Relaxed surfaces of K2Sn3O7 (Pnma)

Miller indices refer to the conventional cell with roughly a = 16.7 Å, b = 3.1 Å, c = 12.8 Å. A slab's termination, or an adsorbate's site, needn't be the most stable one. Unless it was free, the lattice is the bulk crystal's, which may come from another functional.

A (001) slab (8 K, 28 O and 12 Sn atoms), relaxed in r2SCAN:
48
Lattice="3.1507 0 0 0 16.8715 0 0 0 26.9202" pbc="T T F"
O 2.363 16.036 7.827
O 2.363 6.895 8.042
K 0.788 13.876 8.042
O 0.788 4.242 8.485
Sn 0.788 0.246 8.638
K 2.363 9.365 8.607
O 2.363 1.6 8.707
Sn 0.788 6.283 9.137
O 0.788 11.468 9.502
Sn 2.363 3.506 9.629
O 0.788 8.059 10.209
O 2.363 13.916 10.193
O 2.363 5.465 10.386
O 0.788 16.465 10.488
O 0.788 2.917 10.832
Sn 2.363 11.903 10.771
Sn 0.788 14.705 11.45
O 2.363 10.084 11.727
Sn 0.788 8.715 12.043
O 0.788 12.601 12.014
K 2.363 1.137 12.068
K 0.788 5.129 12.609
O 2.363 15.172 12.651
O 2.363 7.55 12.821
O 0.788 9.322 14.099
O 0.788 1.7 14.269
K 2.363 11.743 14.311
O 2.363 4.27 14.906
Sn 2.363 8.156 14.877
K 0.788 15.735 14.852
O 0.788 6.788 15.193
Sn 2.363 2.167 15.471
Sn 0.788 4.968 16.149
O 2.363 13.955 16.088
O 2.363 0.406 16.432
O 0.788 11.406 16.534
O 0.788 2.956 16.727
O 2.363 8.812 16.712
Sn 0.788 13.366 17.292
O 2.363 5.403 17.418
Sn 2.363 10.589 17.783
O 0.788 15.272 18.213
K 0.788 7.506 18.313
Sn 2.363 16.626 18.283
O 2.363 12.63 18.435
K 2.363 2.995 18.878
O 0.788 9.976 18.878
O 0.788 0.835 19.093

A (100) slab (8 K, 28 O and 12 Sn atoms), relaxed in r2SCAN:
48
Lattice="3.1507 0 0 0 12.7065 0 0 0 32.4689" pbc="T T F"
O 0.788 7.51 7.865
Sn 2.363 8.718 8.451
K 2.363 5.393 8.736
O 0.788 10.014 8.688
O 0.788 3.216 9.077
Sn 2.363 2.238 10.005
O 0.788 0.927 10.396
O 2.363 8.024 10.382
K 2.363 11.337 10.663
O 0.788 5.696 11.213
Sn 0.788 7.798 11.72
O 2.363 3.123 11.795
O 0.788 9.688 12.27
Sn 2.363 4.993 12.42
O 2.363 7.084 12.928
K 0.788 1.389 13.181
O 2.363 11.875 13.526
O 0.788 4.762 13.775
Sn 0.788 10.672 14.027
O 2.363 9.481 14.871
O 2.363 2.581 15.095
K 0.788 7.177 15.301
Sn 0.788 3.776 15.611
O 0.788 11.37 16.138
O 2.363 5.017 16.331
Sn 2.363 10.129 16.858
K 2.363 0.824 17.168
O 0.788 8.934 17.374
O 0.788 3.128 17.598
Sn 2.363 4.319 18.442
O 2.363 11.116 18.694
O 0.788 5.521 18.943
K 2.363 7.742 19.288
O 0.788 0.73 19.541
Sn 0.788 11.346 20.049
O 2.363 3.335 20.199
Sn 2.363 1.445 20.748
O 0.788 9.477 20.674
O 2.363 12.049 21.256
K 0.788 4.984 21.806
O 0.788 1.671 22.087
O 2.363 7.28 22.072
Sn 0.788 8.591 22.464
O 2.363 9.569 23.392
K 0.788 11.746 23.733
O 2.363 3.66 23.781
Sn 0.788 2.365 24.018
O 2.363 1.157 24.604
